Relaxed structures from a DFT study of these cases:
- an O vacancy with added 2 H near the interface of amorphous Al2O3 on amorphous InGaZnO4
- an O vacancy near the interface of amorphous Al2O3 on amorphous InGaZnO4

They can include metastable forms and reference structures, such as a clean host or a free molecule. Learned potentials proposed many of the starting structures, and made any amorphous part.

A periodic cell (Al52Ga20H2In20O157Zn20, charge +2), relaxed in HSE06:
271
Lattice="11 0 0 0 11 0 0 0 25.6374" pbc="T T T"
O 0.249 9.824 0.141
O 7.49 9.446 0.199
Ga 8.243 3.679 0.251
In 2.477 3.843 0.453
O 5.584 7.148 0.586
Zn 6.985 0.286 0.675
Zn 3.514 0.588 0.674
Ga 5.699 5.268 0.941
In 9.354 8.988 0.907
O 8.876 5.255 1.04
O 5.846 3.256 1.121
In 10.87 6.042 1.097
In 3.492 7.412 1.056
O 1.342 7.631 1.111
O 3.8 5.238 1.403
Zn 10.868 2.778 1.499
O 0.327 0.866 1.607
O 8.95 2.586 1.614
O 2.955 2.185 1.685
Zn 1.42 9.584 1.73
O 3.291 9.93 1.702
O 0.738 4.36 2.142
O 9.632 7.471 2.412
O 8.774 10.398 2.382
O 6.195 0.618 2.452
Ga 6.048 2.422 2.691
O 6.255 5.534 2.76
Zn 8.316 5.849 2.835
Ga 10.32 0.152 2.929
O 4.03 7.601 3.065
Zn 4.313 4.749 3.28
O 0.39 9.623 3.446
Ga 2.879 2.123 3.493
Zn 9.012 2.81 3.538
In 4.043 9.765 3.596
O 4.622 2.845 3.847
O 0.913 6.522 3.801
Ga 10.661 7.883 3.883
O 7.172 2.985 4.036
Ga 0.602 4.678 4.033
In 7.305 10.697 3.983
O 9.688 4.59 4.104
In 5.825 7.12 4.18
O 5.907 9.226 4.175
O 10.054 1.312 4.289
Zn 2.668 6.987 4.33
O 2.879 0.489 4.42
O 1.839 3.303 4.415
O 7.829 6.7 4.742
O 3.686 5.457 4.937
Zn 1.407 10.17 5.048
O 2.806 8.816 5.122
O 8.59 9.974 5.417
Ga 5.977 2.659 5.518
O 6.648 0.918 5.684
O 10.408 7.976 5.673
In 8.411 4.838 5.751
O 0.808 4.947 6.134
In 9.632 0.592 6.196
O 5.365 7.204 6.225
In 2.823 4.068 6.258
Zn 3.116 0.992 6.42
In 8.405 8.087 6.354
O 4.362 2.491 6.508
O 9.188 2.841 6.537
O 6.607 4.169 6.473
O 0.547 10.699 6.669
Zn 0.255 6.65 6.766
Zn 0 3.367 6.874
In 3.854 8.396 6.88
O 1.681 2.354 7.108
O 4.265 10.508 7.12
Zn 5.431 5.57 7.207
O 9.03 6.17 7.302
In 6.545 10.937 7.519
O 1.693 7.786 7.579
O 7.213 8.96 7.833
O 3.978 4.557 8.037
Ga 0.802 9.427 7.971
O 8.679 0.539 8.051
O 6.274 1.944 8.511
In 8.3 2.628 8.484
Ga 4.578 2.79 8.466
O 10.204 9.021 8.78
O 10.465 3.199 8.877
Zn 8.025 5.765 8.913
O 4.285 8.443 8.934
Ga 3.959 10.43 8.993
O 3.476 1.329 9.117
O 6.061 6.162 9.099
In 1.395 2.103 9.171
O 2.152 9.796 9.222
H 8.013 4.182 9.431
H 10.594 3.923 9.498
Zn 2.333 7.626 9.499
In 6.309 8.306 9.606
O 5.756 10.513 9.657
In 9.507 10.835 9.898
O 0.357 0.608 10.062
O 2.043 3.773 10.126
Ga 4.835 5.298 10.234
O 4.832 3.443 10.338
O 8.333 7.138 10.274
Ga 10.063 7.854 10.251
O 0.583 6.85 10.387
Zn 6.251 1.313 10.461
O 8.267 1.501 10.496
O 3.362 6.452 10.645
Zn 1.882 10.731 10.935
Ga 3.27 2.944 11.319
O 9.815 9.345 11.381
In 1.369 5.226 11.553
O 2.344 1.432 11.816
O 5.569 5.95 11.926
Ga 4.314 7.431 11.947
O 5.784 8.602 11.893
O 3.176 9.562 11.865
In 9.142 2.61 11.993
Zn 7.651 6.248 11.998
O 10.9 3.668 12.078
O 5.319 1.283 12.159
O 8.198 4.472 12.404
Zn 4.913 10.409 12.396
O 3.036 4.277 12.533
O 10.238 1.079 12.969
Ga 1.075 1.335 13.158
O 8.25 7.787 13.197
Ga 9.798 8.926 13.171
Ga 2.272 9.08 13.429
Zn 4.5 4.944 13.469
O 3.36 7.412 13.464
O 0.554 8.243 13.463
O 0.639 5.572 13.575
Ga 5.992 2.021 13.684
Ga 6.657 8.486 13.749
O 7.859 2.145 13.784
Al 10.997 3.991 13.847
O 5.962 3.819 13.99
O 6.197 10.233 14.038
O 1.552 10.764 13.977
Al 7.796 4.082 14.082
O 1.073 2.702 14.336
Al 0.644 6.911 14.647
O 9.497 9.875 14.68
O 9.505 3.867 14.821
In 9.353 0.977 14.905
O 7.486 5.597 15.033
O 3.139 9.221 15.129
O 5.763 7.644 15.208
O 5.329 1.466 15.349
O 4.197 5.712 15.335
Al 3.705 7.512 15.334
O 10.223 7.182 15.629
O 2.025 6.743 15.672
Al 1.995 10.439 15.721
Al 6.164 10.934 15.669
O 3.106 3.425 15.855
Al 5.875 5.704 15.868
Al 1.428 2.561 16.115
Al 2.514 5.063 16.119
Al 8.644 6.476 16.092
O 7.802 0.283 16.227
Al 9.88 8.921 16.155
O 2.272 1.032 16.302
O 10.572 1.881 16.411
Al 4.615 2.759 16.424
O 0.722 4.28 16.388
O 8.223 8.223 16.398
O 0.513 9.643 16.386
Al 9.878 3.576 16.667
O 5.781 4.093 16.765
O 5.538 9.752 16.792
Al 6.545 8.239 16.941
O 8.095 2.754 17.197
O 8.914 5.099 17.193
O 3.97 7.67 17.288
O 6.662 6.415 17.358
Al 7.308 4.243 17.628
O 2.744 10.17 17.667
Al 7.897 1.12 17.784
O 4.314 1.921 17.924
O 2.608 5.238 17.877
Al 4.206 9.311 17.852
O 1.545 2.541 18.102
Al 1.008 9.57 18.097
Al 2.647 1.058 18.152
Al 2.767 6.89 18.361
O 10.289 3.468 18.509
Al 1.133 4.324 18.478
O 10.175 9.059 18.489
O 1.387 7.937 18.569
O 6.485 0.518 18.653
O 9.341 0.774 18.725
Al 10.899 1.779 18.697
O 6.744 8.497 18.719
O 0.871 0.179 18.842
O 0.092 5.738 18.815
Al 7.197 6.772 19.138
Al 9.456 5.022 19.194
Al 10.687 7.406 19.242
O 7.445 4.712 19.316
O 8.932 6.808 19.313
Al 5.113 1.487 19.471
O 4.553 9.335 19.63
Al 9.476 10.26 19.624
Al 6.38 9.956 19.798
O 3.355 0.86 19.877
O 3.466 6.753 19.97
O 1.836 4.262 20.282
O 5.945 6.376 20.339
O 5.96 2.787 20.444
O 0.431 1.871 20.48
O 7.997 10.162 20.502
Al 0.959 0.159 20.725
Al 6.132 4.605 20.753
Al 4.849 7.753 20.752
O 2.06 9.734 20.826
O 5.575 0.335 20.885
O 9.764 4.678 20.913
Al 3.75 10.441 20.946
Al 2.93 5.451 21.024
O 0.101 7.433 20.965
O 10.441 10.303 21.054
Al 1.298 3.017 21.413
O 6.2 8.772 21.459
O 4.351 4.548 21.623
Al 1.657 8.134 21.727
Al 6.567 1.654 21.797
Al 0.056 5.744 21.773
O 3.602 8.267 21.996
O 1.824 6.266 22.136
Al 7.583 9.616 22.127
O 8.229 2.328 22.205
Al 8.848 4.175 22.347
O 7.169 4.837 22.255
O 0.978 0.387 22.547
O 2.655 2.431 22.47
O 0.448 3.977 22.593
O 3.862 10.933 22.747
Al 10.593 10.167 22.838
Al 4.104 3.342 22.895
O 6.997 0.101 23.022
O 9.759 5.889 23.047
O 9.04 9.036 22.973
O 5.561 2.354 23.121
O 0.746 8.778 23.234
Al 2.449 0.829 23.278
Al 6.55 5.753 23.633
O 5.008 6.456 23.564
Al 4.111 7.913 23.616
Al 9.242 7.407 23.701
Al 5.338 10.841 23.739
Al 8.657 1.666 23.802
O 9.953 0.479 24.142
O 9.295 3.497 24.161
O 7.547 7.143 24.175
O 5.307 9.13 24.231
Al 0.07 3.895 24.265
O 4.01 3.451 24.677
O 2.806 7.998 24.777
O 2.143 0.507 24.944
Al 5.677 2.616 24.993
O 6.648 4.59 25.002
Al 1.008 8.304 24.955
O 7.478 1.951 25.124
O 0.973 5.085 25.188
O 10.24 7.57 25.169
Al 6.485 8.195 25.152
O 5.186 0.793 25.259
O 0.563 2.522 25.262
Al 0.411 0.67 25.393
